Relaxed point defects in V12Al3C8 (P63/mcm)

Each is one defect in a periodic cell, named by the atoms that it adds and removes. Nearby atoms may have rearranged, and its site needn't be the most stable one. Unless it was free, the lattice is the bulk crystal's, which may come from another functional.

One interstitial C atom (Al18C49V72), relaxed in r2SCAN with the lattice free:
139
Lattice="-7.5523 -4.3603 0 7.5523 -4.3603 0 0 0 22.6129" pbc="T T T"
C 2.51 -7.265 -0.001
C 0.013 -5.823 -0.001
C 5.038 -5.805 -0.001
C -2.514 -4.364 -0.001
C 0.013 -2.904 -0.001
C 5.038 -2.922 -0.001
C 2.51 -1.463 -0.001
V -0.881 -7.193 1.241
V 1.632 -5.903 1.237
V -3.37 -5.846 1.196
V -5.782 -4.364 1.241
V -0.803 -4.364 1.196
V 4.298 -4.364 1.237
V -3.37 -2.882 1.196
V 1.632 -2.825 1.237
V -0.881 -1.534 1.241
C 0.843 -7.269 2.411
C -1.67 -5.826 2.432
C 3.355 -5.809 2.416
C -4.203 -4.364 2.432
C 0.852 -4.364 2.416
C 5.875 -4.364 2.411
C -1.67 -2.901 2.432
C 3.355 -2.918 2.416
C 0.843 -1.459 2.411
V 0.005 -5.809 3.517
V -2.514 -4.364 3.479
V 2.521 -4.364 3.458
V -5.025 -2.905 3.517
V 0.005 -2.919 3.517
V 5.03 -2.907 3.517
V -2.522 -1.46 3.517
V 2.527 -1.462 3.517
V 0.003 -0.003 3.453
Al -0.826 -7.288 5.653
Al -3.345 -5.802 5.656
Al 1.691 -5.801 5.655
Al -5.89 -4.364 5.653
Al -0.853 -4.364 5.656
Al 4.18 -4.364 5.655
Al -3.345 -2.925 5.656
Al 1.691 -2.927 5.655
Al -0.826 -1.44 5.653
V 0.004 -5.817 7.779
V -5.032 -2.91 7.779
V 0.004 -2.91 7.779
V 5.038 -2.911 7.779
V -2.515 -1.456 7.779
V 2.52 -1.458 7.779
V -2.514 -4.364 7.856
V 2.521 -4.364 7.856
V 0.003 -0.003 7.856
C 0.842 -7.272 8.898
C -1.676 -5.816 8.898
C 3.359 -5.816 8.898
C -4.192 -4.364 8.898
C 0.843 -4.364 8.898
C 5.878 -4.364 8.898
C -1.676 -2.911 8.898
C 3.359 -2.911 8.898
C 0.842 -1.456 8.898
V -0.891 -7.175 10.073
V -3.408 -5.912 10.074
V 1.626 -5.912 10.074
V -5.761 -4.364 10.073
V -0.726 -4.364 10.074
V 4.309 -4.364 10.074
V -3.408 -2.815 10.074
V 1.626 -2.815 10.074
V -0.891 -1.552 10.073
C 0.003 -5.817 11.306
C -5.032 -2.91 11.306
C 0.003 -2.91 11.306
C 5.038 -2.91 11.306
C -2.514 -1.457 11.306
C 2.521 -1.457 11.306
V 0.897 -7.175 12.538
V -1.62 -5.912 12.538
V 3.415 -5.912 12.538
V -4.303 -4.364 12.538
V 0.732 -4.364 12.538
V 5.767 -4.364 12.538
V -1.62 -2.815 12.538
V 3.415 -2.815 12.538
V 0.897 -1.552 12.538
C -0.835 -7.272 13.713
C -3.353 -5.816 13.713
C 1.682 -5.816 13.713
C -5.872 -4.364 13.713
C -0.837 -4.364 13.713
C 4.198 -4.364 13.713
C -3.353 -2.911 13.713
C 1.682 -2.911 13.713
C -0.835 -1.456 13.713
V 0.004 -5.818 14.832
V -2.514 -4.364 14.755
V 2.521 -4.364 14.755
V -5.032 -2.91 14.832
V 0.004 -2.91 14.832
V 5.038 -2.911 14.832
V -2.514 -1.456 14.832
V 2.52 -1.457 14.832
V 0.003 -0.003 14.755
Al 0.833 -7.287 16.956
Al -1.684 -5.802 16.955
Al 3.35 -5.8 16.958
Al -4.175 -4.364 16.955
Al 0.862 -4.364 16.958
Al 5.896 -4.364 16.956
Al -1.684 -2.925 16.955
Al 3.35 -2.927 16.958
Al 0.833 -1.44 16.956
V -2.506 -7.268 19.095
V -5.033 -5.809 19.095
V -0.003 -5.823 19.095
V -2.514 -4.364 19.132
V -5.033 -2.919 19.095
V -0.003 -2.905 19.095
V -2.506 -1.46 19.095
V 2.521 -4.364 19.158
V 0.003 -0.003 19.153
C -0.831 -7.279 20.195
C -3.359 -5.826 20.179
C 1.68 -5.819 20.2
C -5.88 -4.364 20.195
C -0.826 -4.364 20.179
C 4.201 -4.364 20.2
C -3.359 -2.901 20.179
C 1.68 -2.909 20.2
C -0.831 -1.449 20.195
V 0.892 -7.185 21.374
V 3.404 -5.894 21.37
V -1.659 -5.846 21.415
V -4.225 -4.364 21.415
V 0.753 -4.364 21.37
V 5.778 -4.364 21.374
V -1.659 -2.882 21.415
V 3.404 -2.833 21.37
V 0.892 -1.542 21.374
